Relaxed surfaces of Ge2P15Ag15N32 (P1)

Miller indices refer to the conventional cell with roughly a = 6.9 Å, b = 6.9 Å, c = 14.9 Å, alpha = 90.0°, beta = 90.0°, gamma = 90.0°. A slab's termination, or an adsorbate's site, needn't be the most stable one. Unless it was free, the lattice is the bulk crystal's, which may come from another functional.

A (001) slab (15 Ag, 2 Ge, 32 N and 15 P atoms), relaxed in r2SCAN with the first 28 atoms held:
64
Lattice="6.9206 0 0 0.0022 6.9188 0 0 0 29.3551" pbc="T T F"
N 4.744 0.428 11.93
N 5.669 3.007 11.932
N 1.259 3.916 11.937
N 2.163 6.508 11.92
Ag 1.731 1.74 12.8
P 5.205 1.719 12.817
P 1.754 5.207 12.799
Ag 5.216 5.205 12.778
N 6.502 1.256 13.733
N 3.028 4.753 13.732
N 3.94 2.186 13.77
N 0.475 5.594 13.808
Ag 3.447 0.019 14.671
P 6.918 0.006 14.694
P 3.474 3.481 14.656
Ge 0.113 3.552 14.715
N 2.135 3.023 15.549
N 1.28 0.447 15.61
N 4.699 3.944 15.631
N 5.623 6.489 15.581
P 1.714 1.726 16.543
Ag 5.158 1.748 16.541
P 5.176 5.235 16.543
Ag 1.793 5.227 16.59
N 0.407 2.216 17.385
N 6.507 4.765 17.371
N 2.992 1.313 17.451
N 3.927 5.698 17.475
Ge 0.184 6.584 7.053
Ag 3.594 0.28 7.382
P 3.628 3.142 7.461
N 1.453 0.579 8.113
N 4.836 3.934 8.212
N 5.577 6.502 8.211
N 2.267 3.15 8.399
Ag 5.428 1.819 8.802
Ag 1.774 5.301 8.754
P 1.765 1.801 9.18
P 5.186 5.237 9.161
N 0.419 2.195 10.044
N 3.021 1.337 10.135
N 6.483 4.791 10.078
N 3.863 5.63 10.078
Ag 0.014 0.02 10.923
P 3.456 0.022 10.991
Ag 3.497 3.479 11.001
P 6.914 3.491 10.978
Ag 3.488 3.489 18.171
P 6.921 3.493 18.356
P 3.473 0.048 18.471
Ag 6.85 6.869 18.848
N 1.321 3.904 19.148
N 5.646 3.101 19.199
N 4.676 0.64 19.368
N 2.24 6.405 19.394
P 5.077 1.999 20.23
P 1.882 4.984 20.229
N 3.486 4.121 20.455
N 3.474 2.881 20.609
Ag 1.696 1.525 20.655
N 5.785 1.718 21.608
N 1.154 5.206 21.597
Ag 6.803 6.831 21.776
Ag 0.05 3.439 21.943

A (001) slab (15 Ag, 2 Ge, 32 N and 15 P atoms), relaxed in r2SCAN with the first 28 atoms held:
64
Lattice="6.9206 0 0 0.0022 6.9188 0 0 0 29.4603" pbc="T T F"
N 1.424 0.475 12.042
N 2.198 3.072 11.962
N 4.712 3.944 11.965
N 5.491 6.537 12.045
Ag 5.215 1.797 12.838
Ag 1.696 5.215 12.842
P 1.786 1.782 12.904
P 5.125 5.233 12.908
N 0.485 2.234 13.839
N 6.427 4.777 13.843
N 3.049 1.379 13.904
N 3.859 5.638 13.905
Ag 6.91 0.047 14.664
P 6.914 3.502 14.739
P 3.454 0.051 14.765
Ag 3.465 3.502 14.752
N 4.738 0.467 15.718
N 5.663 3.046 15.72
N 1.253 3.956 15.726
N 2.157 6.547 15.709
Ag 1.725 1.78 16.589
P 5.199 1.758 16.606
P 1.748 5.247 16.588
Ag 5.21 5.245 16.567
N 6.496 1.296 17.522
N 3.022 4.793 17.521
N 3.934 2.226 17.559
N 0.469 5.634 17.597
Ag 3.125 2.599 7.473
P 0.095 3.189 7.488
N 4.717 1.106 7.813
Ag 0.99 1.022 8.001
N 1.429 3.94 8.007
N 2.359 6.402 8.302
N 5.662 3.437 8.399
Ag 4.455 6.04 8.469
P 5.196 1.984 9.103
P 1.764 5.158 9.136
N 6.544 1.426 9.838
N 0.396 5.492 9.908
N 3.057 4.696 10.029
N 3.958 2.192 10.153
Ag 3.433 0.07 10.916
Ag 6.913 3.499 10.943
Ge 0 0.019 10.97
P 3.474 3.467 11.021
P 6.914 0.032 18.417
Ag 3.437 0.067 18.408
P 3.465 3.521 18.404
N 1.356 0.373 19.33
N 5.541 6.604 19.265
N 2.16 3.068 19.357
N 4.708 3.953 19.437
Ge 0.159 3.683 19.609
P 1.691 1.687 20.205
P 5.155 5.363 20.231
Ag 4.972 2.081 20.79
N 0.344 2.262 20.896
N 6.493 4.905 21.048
Ag 1.786 5.285 21.082
N 3.894 5.813 21.18
N 2.906 1.419 21.303
Ag 6.711 0.217 21.89
P 3.772 0.268 22.06
